Relaxed structures from a DFT study of these cases:
- a 2-atom Ti cluster on bare TiN(111), ending in Ti
- a single Ti adatom on bare TiN(111), ending in Ti
- a 3-atom Ti cluster on bare TiN(111), ending in Ti
- a 4-atom Ti cluster on bare TiN(111), ending in Ti
- a 5-atom Ti cluster on bare TiN(111), ending in Ti
- a 6-atom Ti cluster on bare TiN(111), ending in Ti

They can include metastable forms and reference structures, such as a clean host or a free molecule. Learned potentials proposed many of the starting structures, and made any amorphous part.

A slab (N36O12Ti51, net moment 3.4 μB), relaxed in PBEsol with the first 48 atoms held:
99
Lattice="10.3475 0 0 -5.1737 8.9612 0 0 0 26.7" pbc="T T F"
O 1.725 0 2
O 6.898 0 2
O -0.862 1.494 2
O 4.311 1.494 2
O 1.725 2.987 2
O 6.898 2.987 2
O -0.862 4.481 2
O 4.311 4.481 2
O -3.449 5.974 2
O 1.725 5.974 2
O -0.862 7.468 2
O 4.311 7.468 2
Ti 3.449 0 2.95
Ti 8.623 0 2.95
Ti 0.862 1.494 2.95
Ti 6.036 1.494 2.95
Ti -1.725 2.987 2.95
Ti 3.449 2.987 2.95
Ti 0.862 4.481 2.95
Ti 6.036 4.481 2.95
Ti -1.725 5.974 2.95
Ti 3.449 5.974 2.95
Ti -4.312 7.468 2.95
Ti 0.862 7.468 2.95
N 0 0 4.17
N 5.174 0 4.17
N 2.587 1.494 4.17
N 7.761 1.494 4.17
N 0 2.987 4.17
N 5.174 2.987 4.17
N -2.587 4.481 4.17
N 2.587 4.481 4.17
N 0 5.974 4.17
N 5.174 5.974 4.17
N -2.587 7.468 4.17
N 2.587 7.468 4.17
Ti 1.725 0 5.389
Ti 6.898 0 5.389
Ti -0.862 1.494 5.389
Ti 4.311 1.494 5.389
Ti 1.725 2.987 5.389
Ti 6.898 2.987 5.389
Ti -0.862 4.481 5.389
Ti 4.311 4.481 5.389
Ti -3.449 5.974 5.389
Ti 1.725 5.974 5.389
Ti -0.862 7.468 5.389
Ti 4.311 7.468 5.389
N 8.623 0 6.587
N 0.863 1.506 6.605
N 6.025 1.488 6.605
N -1.719 3.001 6.613
N 3.449 2.987 6.614
N 0.866 4.497 6.618
N 6.048 4.469 6.618
N -1.725 5.974 6.626
N 3.459 5.968 6.605
N -4.302 7.456 6.613
N 0.847 7.466 6.613
N -1.741 8.956 6.618
Ti 2.583 1.505 7.844
Ti 7.763 1.507 7.795
Ti 0.004 3.027 7.844
Ti 5.165 2.978 7.844
Ti 2.598 4.477 7.844
Ti 5.206 5.951 7.844
Ti 2.574 7.463 7.795
Ti -0.037 8.944 7.844
Ti -5.163 8.952 7.795
Ti -2.571 4.479 7.872
Ti -0.007 5.989 7.872
Ti -2.597 7.455 7.872
N -0.863 1.506 8.977
N 4.322 7.462 8.977
N 1.714 8.955 8.977
N 4.284 1.486 9.079
N 1.732 3.014 9.079
N 6.914 2.992 9.059
N -0.86 4.482 9.122
N 4.331 4.461 9.079
N 1.713 5.985 9.059
N 6.899 5.971 9.123
N -0.865 7.469 9.123
N -3.453 8.946 9.059
Ti 8.623 -0.001 10.102
Ti 0.821 1.475 10.091
Ti 6.072 1.467 10.09
Ti 3.454 6.018 10.09
Ti 3.426 0.007 10.177
Ti 8.618 2.878 10.22
Ti 3.449 2.987 10.166
Ti 0.879 4.496 10.177
Ti 6.041 4.458 10.177
Ti -1.725 5.974 10.181
Ti 0.96 7.518 10.22
Ti 5.944 7.527 10.219
Ti -0.286 0.589 12.263
Ti 7.39 0.949 12.262
Ti 3.239 7.419 12.263

A slab (N36O12Ti51), relaxed in PBEsol with the first 48 atoms held:
99
Lattice="10.3475 0 0 -5.1737 8.9612 0 0 0 26.7" pbc="T T F"
O 1.725 0 2
O 6.898 0 2
O -0.862 1.494 2
O 4.311 1.494 2
O 1.725 2.987 2
O 6.898 2.987 2
O -0.862 4.481 2
O 4.311 4.481 2
O -3.449 5.974 2
O 1.725 5.974 2
O -0.862 7.468 2
O 4.311 7.468 2
Ti 3.449 0 2.95
Ti 8.623 0 2.95
Ti 0.862 1.494 2.95
Ti 6.036 1.494 2.95
Ti -1.725 2.987 2.95
Ti 3.449 2.987 2.95
Ti 0.862 4.481 2.95
Ti 6.036 4.481 2.95
Ti -1.725 5.974 2.95
Ti 3.449 5.974 2.95
Ti -4.312 7.468 2.95
Ti 0.862 7.468 2.95
N 0 0 4.17
N 5.174 0 4.17
N 2.587 1.494 4.17
N 7.761 1.494 4.17
N 0 2.987 4.17
N 5.174 2.987 4.17
N -2.587 4.481 4.17
N 2.587 4.481 4.17
N 0 5.974 4.17
N 5.174 5.974 4.17
N -2.587 7.468 4.17
N 2.587 7.468 4.17
Ti 1.725 0 5.389
Ti 6.898 0 5.389
Ti -0.862 1.494 5.389
Ti 4.311 1.494 5.389
Ti 1.725 2.987 5.389
Ti 6.898 2.987 5.389
Ti -0.862 4.481 5.389
Ti 4.311 4.481 5.389
Ti -3.449 5.974 5.389
Ti 1.725 5.974 5.389
Ti -0.862 7.468 5.389
Ti 4.311 7.468 5.389
N 3.442 0.004 6.617
N 8.621 0.004 6.601
N 0.872 1.51 6.612
N 6.036 1.486 6.617
N -1.718 2.984 6.617
N 3.456 2.991 6.617
N 0.862 4.489 6.617
N 6.045 4.465 6.612
N -1.731 5.97 6.617
N 3.447 5.971 6.601
N -4.307 7.468 6.601
N 0.844 7.468 6.612
Ti 0.005 0.01 7.8
Ti 7.758 1.499 7.84
Ti 2.584 4.476 7.841
Ti 5.179 5.965 7.8
Ti -2.581 7.468 7.84
Ti 2.576 7.468 7.8
Ti 2.597 1.518 7.854
Ti 0.016 3.008 7.854
Ti 5.189 2.967 7.854
Ti 7.771 4.457 7.854
Ti -0.026 5.978 7.854
Ti -0.026 8.958 7.854
N 1.731 0.005 9.029
N 6.892 0.003 9.029
N -0.862 1.501 9.029
N 4.312 4.474 9.03
N -3.443 5.97 9.029
N 1.718 5.971 9.03
N 4.311 7.468 8.995
N 4.312 1.494 9.11
N 1.734 3.004 9.102
N 6.908 2.971 9.102
N -0.862 4.481 9.11
N -0.881 7.468 9.102
Ti 0.83 1.438 10.136
Ti 6.004 4.537 10.137
Ti 0.927 7.468 10.137
Ti 6.058 1.461 10.173
Ti 3.467 3.023 10.173
Ti 8.64 2.952 10.173
Ti 0.884 4.514 10.173
Ti -1.764 5.977 10.173
Ti 3.466 6.004 10.166
Ti 6.002 7.468 10.165
Ti 3.467 8.932 10.165
Ti -1.764 8.959 10.173
Ti 5.113 6.086 12.275
Ti 2.715 7.471 12.275
Ti 5.112 8.854 12.274

A slab (N36O12Ti51), relaxed in r2SCAN+rVV10 with the first 48 atoms held:
99
Lattice="10.3475 0 0 -5.1737 8.9612 0 0 0 26.7" pbc="T T F"
O 1.725 0 2
O 6.898 0 2
O -0.862 1.494 2
O 4.311 1.494 2
O 1.725 2.987 2
O 6.898 2.987 2
O -0.862 4.481 2
O 4.311 4.481 2
O -3.449 5.974 2
O 1.725 5.974 2
O -0.862 7.468 2
O 4.311 7.468 2
Ti 3.449 0 2.95
Ti 8.623 0 2.95
Ti 0.862 1.494 2.95
Ti 6.036 1.494 2.95
Ti -1.725 2.987 2.95
Ti 3.449 2.987 2.95
Ti 0.862 4.481 2.95
Ti 6.036 4.481 2.95
Ti -1.725 5.974 2.95
Ti 3.449 5.974 2.95
Ti -4.312 7.468 2.95
Ti 0.862 7.468 2.95
N 0 0 4.17
N 5.174 0 4.17
N 2.587 1.494 4.17
N 7.761 1.494 4.17
N 0 2.987 4.17
N 5.174 2.987 4.17
N -2.587 4.481 4.17
N 2.587 4.481 4.17
N 0 5.974 4.17
N 5.174 5.974 4.17
N -2.587 7.468 4.17
N 2.587 7.468 4.17
Ti 1.725 0 5.389
Ti 6.898 0 5.389
Ti -0.862 1.494 5.389
Ti 4.311 1.494 5.389
Ti 1.725 2.987 5.389
Ti 6.898 2.987 5.389
Ti -0.862 4.481 5.389
Ti 4.311 4.481 5.389
Ti -3.449 5.974 5.389
Ti 1.725 5.974 5.389
Ti -0.862 7.468 5.389
Ti 4.311 7.468 5.389
N 8.623 0 6.603
N 0.863 1.504 6.621
N 6.027 1.489 6.621
N -1.72 2.999 6.627
N 3.449 2.987 6.629
N 0.866 4.496 6.632
N 6.047 4.47 6.632
N -1.725 5.974 6.639
N 3.458 5.969 6.62
N -4.304 7.459 6.626
N 0.85 7.466 6.626
N -1.74 8.957 6.632
Ti 7.765 1.505 7.824
Ti 2.575 7.466 7.822
Ti -5.167 8.954 7.824
Ti 2.59 1.502 7.87
Ti 0.005 3.023 7.866
Ti 5.165 2.985 7.87
Ti -2.578 4.481 7.895
Ti 2.593 4.473 7.869
Ti -0.005 5.982 7.895
Ti 5.202 5.953 7.864
Ti -2.592 7.459 7.896
Ti -0.033 8.948 7.864
N -0.864 1.504 9.014
N 4.321 7.465 9.012
N 1.718 8.955 9.012
N 4.29 1.491 9.095
N 1.732 3.006 9.094
N 6.909 2.989 9.081
N -0.859 4.481 9.131
N 4.324 4.465 9.094
N 1.718 5.982 9.078
N 6.897 5.97 9.132
N -0.864 7.471 9.131
N -3.453 8.952 9.079
Ti 3.427 0.012 10.241
Ti 0.818 1.474 10.155
Ti 6.074 1.463 10.152
Ti 3.447 2.988 10.233
Ti 0.886 4.495 10.241
Ti 6.035 4.458 10.24
Ti -1.723 5.975 10.238
Ti 3.454 6.022 10.151
Ti 3.449 8.96 10.183
Ti 8.624 2.9 10.256
Ti 0.939 7.512 10.256
Ti 5.96 7.511 10.255
Ti -0.195 0.459 12.375
Ti 7.433 1.062 12.374
Ti 3.084 7.375 12.369

A slab (N36O12Ti51, net moment 0.9 μB), relaxed in RPBE with the first 48 atoms held:
99
Lattice="10.3475 0 0 -5.1737 8.9612 0 0 0 26.7" pbc="T T F"
O 1.725 0 2
O 6.898 0 2
O -0.862 1.494 2
O 4.311 1.494 2
O 1.725 2.987 2
O 6.898 2.987 2
O -0.862 4.481 2
O 4.311 4.481 2
O -3.449 5.974 2
O 1.725 5.974 2
O -0.862 7.468 2
O 4.311 7.468 2
Ti 3.449 0 2.95
Ti 8.623 0 2.95
Ti 0.862 1.494 2.95
Ti 6.036 1.494 2.95
Ti -1.725 2.987 2.95
Ti 3.449 2.987 2.95
Ti 0.862 4.481 2.95
Ti 6.036 4.481 2.95
Ti -1.725 5.974 2.95
Ti 3.449 5.974 2.95
Ti -4.312 7.468 2.95
Ti 0.862 7.468 2.95
N 0 0 4.17
N 5.174 0 4.17
N 2.587 1.494 4.17
N 7.761 1.494 4.17
N 0 2.987 4.17
N 5.174 2.987 4.17
N -2.587 4.481 4.17
N 2.587 4.481 4.17
N 0 5.974 4.17
N 5.174 5.974 4.17
N -2.587 7.468 4.17
N 2.587 7.468 4.17
Ti 1.725 0 5.389
Ti 6.898 0 5.389
Ti -0.862 1.494 5.389
Ti 4.311 1.494 5.389
Ti 1.725 2.987 5.389
Ti 6.898 2.987 5.389
Ti -0.862 4.481 5.389
Ti 4.311 4.481 5.389
Ti -3.449 5.974 5.389
Ti 1.725 5.974 5.389
Ti -0.862 7.468 5.389
Ti 4.311 7.468 5.389
N 8.623 0 6.638
N 0.862 1.504 6.653
N 6.027 1.488 6.653
N -1.72 2.998 6.661
N 3.449 2.987 6.66
N 0.866 4.495 6.665
N 6.046 4.471 6.665
N -1.724 5.974 6.67
N 3.458 5.97 6.653
N -4.304 7.459 6.66
N 0.851 7.466 6.66
N -1.739 8.957 6.665
Ti 2.59 1.504 7.92
Ti 7.764 1.505 7.88
Ti 0.005 3.025 7.921
Ti 5.163 2.985 7.92
Ti -2.576 4.48 7.949
Ti 2.594 4.473 7.92
Ti -0.005 5.985 7.948
Ti 5.204 5.952 7.92
Ti -2.593 7.459 7.948
Ti 2.576 7.466 7.88
Ti -0.035 8.946 7.92
Ti -5.166 8.953 7.88
N -0.864 1.503 9.094
N 4.32 7.465 9.093
N 1.718 8.955 9.094
N 4.289 1.489 9.175
N 1.732 3.009 9.175
N 6.909 2.991 9.161
N -0.861 4.485 9.214
N 4.327 4.463 9.174
N -3.446 5.971 9.213
N 1.716 5.982 9.159
N -0.867 7.467 9.214
N -3.451 8.951 9.16
Ti 0.825 1.476 10.242
Ti 6.069 1.47 10.241
Ti 3.453 6.015 10.24
Ti 3.424 0.009 10.328
Ti 8.623 -0.001 10.286
Ti 3.449 2.988 10.316
Ti 0.882 4.499 10.328
Ti 6.041 4.455 10.327
Ti -1.724 5.974 10.319
Ti 8.623 2.899 10.362
Ti 0.94 7.512 10.362
Ti 5.96 7.512 10.361
Ti -0.195 0.468 12.496
Ti 7.446 1.071 12.497
Ti 3.1 7.392 12.493

A slab (N36O12Ti52, net moment 0.4 μB), relaxed in PBEsol with the first 48 atoms held:
100
Lattice="10.3475 0 0 -5.1737 8.9612 0 0 0 26.7" pbc="T T F"
O 1.725 0 2
O 6.898 0 2
O -0.862 1.494 2
O 4.311 1.494 2
O 1.725 2.987 2
O 6.898 2.987 2
O -0.862 4.481 2
O 4.311 4.481 2
O -3.449 5.974 2
O 1.725 5.974 2
O -0.862 7.468 2
O 4.311 7.468 2
Ti 3.449 0 2.95
Ti 8.623 0 2.95
Ti 0.862 1.494 2.95
Ti 6.036 1.494 2.95
Ti -1.725 2.987 2.95
Ti 3.449 2.987 2.95
Ti 0.862 4.481 2.95
Ti 6.036 4.481 2.95
Ti -1.725 5.974 2.95
Ti 3.449 5.974 2.95
Ti -4.312 7.468 2.95
Ti 0.862 7.468 2.95
N 0 0 4.17
N 5.174 0 4.17
N 2.587 1.494 4.17
N 7.761 1.494 4.17
N 0 2.987 4.17
N 5.174 2.987 4.17
N -2.587 4.481 4.17
N 2.587 4.481 4.17
N 0 5.974 4.17
N 5.174 5.974 4.17
N -2.587 7.468 4.17
N 2.587 7.468 4.17
Ti 1.725 0 5.389
Ti 6.898 0 5.389
Ti -0.862 1.494 5.389
Ti 4.311 1.494 5.389
Ti 1.725 2.987 5.389
Ti 6.898 2.987 5.389
Ti -0.862 4.481 5.389
Ti 4.311 4.481 5.389
Ti -3.449 5.974 5.389
Ti 1.725 5.974 5.389
Ti -0.862 7.468 5.389
Ti 4.311 7.468 5.389
N 3.451 0.002 6.618
N 8.632 0.009 6.612
N 0.87 1.507 6.617
N 6.044 1.484 6.617
N -1.724 2.99 6.618
N 3.458 2.982 6.612
N 0.853 4.486 6.612
N 6.04 4.472 6.612
N -1.737 5.977 6.617
N 3.451 5.977 6.594
N -4.308 7.48 6.612
N 0.853 7.467 6.611
Ti 0.016 0.027 7.843
Ti 5.189 2.962 7.844
Ti 2.584 4.476 7.801
Ti -0.03 5.975 7.844
Ti 5.18 5.974 7.803
Ti 2.584 7.473 7.803
Ti 2.597 1.492 7.852
Ti 7.771 1.496 7.852
Ti -0.007 2.995 7.852
Ti 7.758 4.473 7.852
Ti -2.59 7.478 7.852
Ti -0.006 8.955 7.852
N 4.316 4.48 9.005
N 1.722 5.978 9.005
N 4.316 7.475 9.005
N 1.729 0.017 9.1
N -0.85 1.506 9.1
N 4.323 1.487 9.099
N 1.731 2.998 9.054
N 6.903 2.976 9.099
N -0.874 4.488 9.099
N 6.892 5.978 9.055
N -0.874 7.467 9.099
N 1.731 8.958 9.055
Ti 3.454 3.051 10.148
Ti 0.915 4.517 10.148
Ti 5.99 4.515 10.148
Ti 0.915 7.445 10.148
Ti 5.99 7.446 10.148
Ti 3.453 8.91 10.148
Ti 3.454 0.006 10.169
Ti 0.884 1.531 10.175
Ti 6.057 1.47 10.176
Ti -1.722 2.994 10.169
Ti -1.756 5.98 10.176
Ti 3.452 5.979 10.151
Ti 2.673 4.631 12.4
Ti 4.998 5.974 12.403
Ti 2.672 7.316 12.402
Ti 3.447 5.969 14.378

A slab (N36O12Ti52, net moment 1.1 μB), relaxed in PBEsol with the first 48 atoms held:
100
Lattice="10.3475 0 0 -5.1737 8.9612 0 0 0 26.7" pbc="T T F"
O 1.725 0 2
O 6.898 0 2
O -0.862 1.494 2
O 4.311 1.494 2
O 1.725 2.987 2
O 6.898 2.987 2
O -0.862 4.481 2
O 4.311 4.481 2
O -3.449 5.974 2
O 1.725 5.974 2
O -0.862 7.468 2
O 4.311 7.468 2
Ti 3.449 0 2.95
Ti 8.623 0 2.95
Ti 0.862 1.494 2.95
Ti 6.036 1.494 2.95
Ti -1.725 2.987 2.95
Ti 3.449 2.987 2.95
Ti 0.862 4.481 2.95
Ti 6.036 4.481 2.95
Ti -1.725 5.974 2.95
Ti 3.449 5.974 2.95
Ti -4.312 7.468 2.95
Ti 0.862 7.468 2.95
N 0 0 4.17
N 5.174 0 4.17
N 2.587 1.494 4.17
N 7.761 1.494 4.17
N 0 2.987 4.17
N 5.174 2.987 4.17
N -2.587 4.481 4.17
N 2.587 4.481 4.17
N 0 5.974 4.17
N 5.174 5.974 4.17
N -2.587 7.468 4.17
N 2.587 7.468 4.17
Ti 1.725 0 5.389
Ti 6.898 0 5.389
Ti -0.862 1.494 5.389
Ti 4.311 1.494 5.389
Ti 1.725 2.987 5.389
Ti 6.898 2.987 5.389
Ti -0.862 4.481 5.389
Ti 4.311 4.481 5.389
Ti -3.449 5.974 5.389
Ti 1.725 5.974 5.389
Ti -0.862 7.468 5.389
Ti 4.311 7.468 5.389
N 3.438 0.007 6.619
N 0.868 1.509 6.615
N 6.028 1.487 6.612
N -1.715 2.991 6.611
N 3.45 2.993 6.619
N 0.862 4.494 6.619
N 6.046 4.463 6.61
N -1.73 5.976 6.619
N 3.447 5.966 6.604
N -4.303 7.465 6.604
N 0.846 7.471 6.615
N 3.452 8.956 6.593
Ti 0.016 0.004 7.801
Ti 7.758 1.498 7.799
Ti -2.573 4.468 7.85
Ti 2.577 4.475 7.847
Ti 5.182 5.959 7.803
Ti -2.577 7.473 7.847
Ti 2.575 7.456 7.801
Ti 5.144 0.002 7.855
Ti 2.587 1.522 7.858
Ti 0.013 3.014 7.854
Ti 5.178 2.968 7.85
Ti -0.025 5.988 7.859
N 1.727 0.013 9.046
N -0.862 1.492 9.004
N 4.313 4.475 9.038
N -3.445 5.97 9.038
N 1.713 5.979 9.048
N 4.321 7.45 8.983
N 1.726 8.96 9.006
N 4.299 1.5 9.111
N 1.726 3.004 9.116
N 6.906 2.973 9.061
N -0.862 4.495 9.111
N -0.878 7.474 9.116
Ti 3.465 8.936 10.139
Ti 3.412 0.011 10.17
Ti 0.806 1.448 10.162
Ti 6.103 1.469 10.164
Ti 8.611 2.917 10.162
Ti 3.465 3.022 10.18
Ti 0.87 4.517 10.171
Ti 6.014 4.519 10.153
Ti -1.764 5.979 10.181
Ti 3.47 6.008 10.171
Ti 0.929 7.494 10.162
Ti 5.997 7.468 10.17
Ti 7.912 1.27 12.306
Ti 5.143 6.04 12.274
Ti 2.767 7.46 12.354
Ti 5.106 8.808 12.352

A slab (N36O12Ti52, net moment 0.1 μB), relaxed in PBEsol with the first 48 atoms held:
100
Lattice="10.3475 0 0 -5.1737 8.9612 0 0 0 26.7" pbc="T T F"
O 1.725 0 2
O 6.898 0 2
O -0.862 1.494 2
O 4.311 1.494 2
O 1.725 2.987 2
O 6.898 2.987 2
O -0.862 4.481 2
O 4.311 4.481 2
O -3.449 5.974 2
O 1.725 5.974 2
O -0.862 7.468 2
O 4.311 7.468 2
Ti 3.449 0 2.95
Ti 8.623 0 2.95
Ti 0.862 1.494 2.95
Ti 6.036 1.494 2.95
Ti -1.725 2.987 2.95
Ti 3.449 2.987 2.95
Ti 0.862 4.481 2.95
Ti 6.036 4.481 2.95
Ti -1.725 5.974 2.95
Ti 3.449 5.974 2.95
Ti -4.312 7.468 2.95
Ti 0.862 7.468 2.95
N 0 0 4.17
N 5.174 0 4.17
N 2.587 1.494 4.17
N 7.761 1.494 4.17
N 0 2.987 4.17
N 5.174 2.987 4.17
N -2.587 4.481 4.17
N 2.587 4.481 4.17
N 0 5.974 4.17
N 5.174 5.974 4.17
N -2.587 7.468 4.17
N 2.587 7.468 4.17
Ti 1.725 0 5.389
Ti 6.898 0 5.389
Ti -0.862 1.494 5.389
Ti 4.311 1.494 5.389
Ti 1.725 2.987 5.389
Ti 6.898 2.987 5.389
Ti -0.862 4.481 5.389
Ti 4.311 4.481 5.389
Ti -3.449 5.974 5.389
Ti 1.725 5.974 5.389
Ti -0.862 7.468 5.389
Ti 4.311 7.468 5.389
N 3.453 0.013 6.617
N 0.862 1.493 6.621
N 6.046 1.488 6.603
N -1.718 2.979 6.611
N 3.438 2.985 6.611
N 0.848 4.477 6.617
N 6.036 4.481 6.592
N -1.725 5.986 6.603
N 3.439 5.968 6.603
N -4.308 7.478 6.611
N 0.862 7.467 6.614
N 3.459 8.951 6.617
Ti 5.184 0.003 7.844
Ti 7.789 1.475 7.844
Ti 5.172 2.984 7.802
Ti -2.583 4.481 7.802
Ti 2.556 4.465 7.844
Ti -0.008 5.982 7.844
Ti 5.171 5.977 7.803
Ti -2.585 7.502 7.844
Ti 2.584 7.456 7.844
Ti 0.011 0.003 7.864
Ti 2.578 1.502 7.863
Ti -0.003 2.975 7.863
N 6.906 3.001 8.982
N 4.319 4.466 8.982
N 6.882 5.974 8.982
N 1.725 0.002 9.113
N -0.862 1.491 9.113
N 4.295 1.503 9.052
N 1.722 2.986 9.113
N -0.863 4.462 9.052
N 1.696 5.969 9.075
N -0.852 7.494 9.075
N 4.327 7.476 9.053
N 1.743 8.938 9.075
Ti 6.041 1.544 10.099
Ti 3.49 5.943 10.1
Ti -1.772 5.952 10.099
Ti 3.462 0.004 10.172
Ti 0.862 1.493 10.176
Ti 3.527 3.028 10.185
Ti 8.547 3.034 10.185
Ti 0.85 4.489 10.172
Ti 6.036 4.48 10.189
Ti 6.033 7.378 10.186
Ti 0.861 7.467 10.163
Ti 3.446 8.947 10.171
Ti 5.963 2.589 12.22
Ti -2.642 5.361 12.222
Ti 4.438 5.48 12.224
Ti 6.032 4.476 13.643

A slab (N36O12Ti52, net moment 2.6 μB), relaxed in r2SCAN+rVV10 with the first 48 atoms held:
100
Lattice="10.3475 0 0 -5.1737 8.9612 0 0 0 26.7" pbc="T T F"
O 1.725 0 2
O 6.898 0 2
O -0.862 1.494 2
O 4.311 1.494 2
O 1.725 2.987 2
O 6.898 2.987 2
O -0.862 4.481 2
O 4.311 4.481 2
O -3.449 5.974 2
O 1.725 5.974 2
O -0.862 7.468 2
O 4.311 7.468 2
Ti 3.449 0 2.95
Ti 8.623 0 2.95
Ti 0.862 1.494 2.95
Ti 6.036 1.494 2.95
Ti -1.725 2.987 2.95
Ti 3.449 2.987 2.95
Ti 0.862 4.481 2.95
Ti 6.036 4.481 2.95
Ti -1.725 5.974 2.95
Ti 3.449 5.974 2.95
Ti -4.312 7.468 2.95
Ti 0.862 7.468 2.95
N 0 0 4.17
N 5.174 0 4.17
N 2.587 1.494 4.17
N 7.761 1.494 4.17
N 0 2.987 4.17
N 5.174 2.987 4.17
N -2.587 4.481 4.17
N 2.587 4.481 4.17
N 0 5.974 4.17
N 5.174 5.974 4.17
N -2.587 7.468 4.17
N 2.587 7.468 4.17
Ti 1.725 0 5.389
Ti 6.898 0 5.389
Ti -0.862 1.494 5.389
Ti 4.311 1.494 5.389
Ti 1.725 2.987 5.389
Ti 6.898 2.987 5.389
Ti -0.862 4.481 5.389
Ti 4.311 4.481 5.389
Ti -3.449 5.974 5.389
Ti 1.725 5.974 5.389
Ti -0.862 7.468 5.389
Ti 4.311 7.468 5.389
N 3.437 0.005 6.634
N 0.865 1.505 6.63
N 6.029 1.485 6.623
N -1.714 2.989 6.622
N 3.448 2.992 6.632
N 0.865 4.493 6.634
N 6.045 4.466 6.622
N -1.728 5.978 6.632
N 3.449 5.968 6.619
N -4.306 7.465 6.619
N 0.851 7.471 6.629
N 3.454 8.954 6.607
Ti 0.012 0.001 7.834
Ti 7.763 1.489 7.821
Ti 5.182 5.96 7.826
Ti 2.58 7.458 7.834
Ti 2.588 1.518 7.881
Ti 0.019 3.015 7.88
Ti 5.176 2.966 7.87
Ti -2.57 4.469 7.87
Ti 2.582 4.479 7.881
Ti -0.022 5.985 7.88
Ti -2.583 7.471 7.881
Ti -0.034 8.959 7.88
N 6.896 0 9.036
N -0.861 1.495 9.036
N 4.317 7.459 9.022
N 1.724 0.006 9.074
N 4.295 1.495 9.119
N 1.73 3.003 9.126
N 6.91 2.966 9.064
N -0.855 4.496 9.12
N 4.311 4.472 9.057
N -3.442 5.971 9.057
N 1.72 5.978 9.074
N -0.879 7.471 9.126
Ti 3.409 0.004 10.241
Ti 0.81 1.453 10.211
Ti 6.087 1.478 10.208
Ti 8.611 2.935 10.207
Ti 3.461 3.015 10.239
Ti 0.879 4.518 10.241
Ti 6.024 4.502 10.179
Ti -1.755 5.979 10.239
Ti 3.485 6.008 10.241
Ti 0.924 7.493 10.21
Ti 5.989 7.454 10.241
Ti 3.452 8.956 10.222
Ti 7.815 1.406 12.349
Ti 5.263 5.816 12.342
Ti 2.691 7.438 12.414
Ti 5.149 8.854 12.413

A slab (N36O12Ti52, net moment 0.9 μB), relaxed in RPBE with the first 48 atoms held:
100
Lattice="10.3475 0 0 -5.1737 8.9612 0 0 0 26.7" pbc="T T F"
O 1.725 0 2
O 6.898 0 2
O -0.862 1.494 2
O 4.311 1.494 2
O 1.725 2.987 2
O 6.898 2.987 2
O -0.862 4.481 2
O 4.311 4.481 2
O -3.449 5.974 2
O 1.725 5.974 2
O -0.862 7.468 2
O 4.311 7.468 2
Ti 3.449 0 2.95
Ti 8.623 0 2.95
Ti 0.862 1.494 2.95
Ti 6.036 1.494 2.95
Ti -1.725 2.987 2.95
Ti 3.449 2.987 2.95
Ti 0.862 4.481 2.95
Ti 6.036 4.481 2.95
Ti -1.725 5.974 2.95
Ti 3.449 5.974 2.95
Ti -4.312 7.468 2.95
Ti 0.862 7.468 2.95
N 0 0 4.17
N 5.174 0 4.17
N 2.587 1.494 4.17
N 7.761 1.494 4.17
N 0 2.987 4.17
N 5.174 2.987 4.17
N -2.587 4.481 4.17
N 2.587 4.481 4.17
N 0 5.974 4.17
N 5.174 5.974 4.17
N -2.587 7.468 4.17
N 2.587 7.468 4.17
Ti 1.725 0 5.389
Ti 6.898 0 5.389
Ti -0.862 1.494 5.389
Ti 4.311 1.494 5.389
Ti 1.725 2.987 5.389
Ti 6.898 2.987 5.389
Ti -0.862 4.481 5.389
Ti 4.311 4.481 5.389
Ti -3.449 5.974 5.389
Ti 1.725 5.974 5.389
Ti -0.862 7.468 5.389
Ti 4.311 7.468 5.389
N 3.452 8.956 6.643
N 3.439 0.006 6.666
N 0.866 1.506 6.663
N 6.031 1.486 6.658
N -1.716 2.988 6.658
N 3.449 2.993 6.665
N 0.862 4.492 6.666
N 6.045 4.466 6.657
N -1.729 5.977 6.665
N 3.447 5.969 6.651
N -4.306 7.467 6.651
N 0.849 7.471 6.663
Ti 0.013 0.004 7.887
Ti 5.143 0.001 7.933
Ti 2.589 1.522 7.937
Ti 7.76 1.494 7.884
Ti 0.015 3.014 7.933
Ti 5.178 2.967 7.924
Ti -2.571 4.467 7.924
Ti 2.577 4.475 7.927
Ti -0.025 5.987 7.937
Ti 5.182 5.96 7.883
Ti -2.577 7.473 7.927
Ti 2.577 7.459 7.887
N -0.862 1.492 9.117
N 4.312 4.473 9.137
N -3.442 5.97 9.137
N 4.32 7.453 9.1
N 1.726 8.96 9.117
N 1.728 0.012 9.15
N 4.298 1.5 9.206
N 1.727 3.004 9.213
N 6.908 2.971 9.154
N -0.861 4.495 9.205
N 1.713 5.977 9.15
N -0.878 7.474 9.213
Ti 3.414 0.012 10.321
Ti 0.813 1.455 10.308
Ti 6.092 1.474 10.306
Ti 8.613 2.929 10.306
Ti 3.464 3.02 10.329
Ti 0.869 4.517 10.321
Ti 6.021 4.507 10.282
Ti -1.76 5.977 10.329
Ti 3.467 6 10.326
Ti 0.92 7.491 10.308
Ti 6.005 7.465 10.325
Ti 3.463 8.937 10.312
Ti 7.871 1.309 12.511
Ti 5.167 5.988 12.471
Ti 2.734 7.427 12.56
Ti 5.138 8.815 12.56
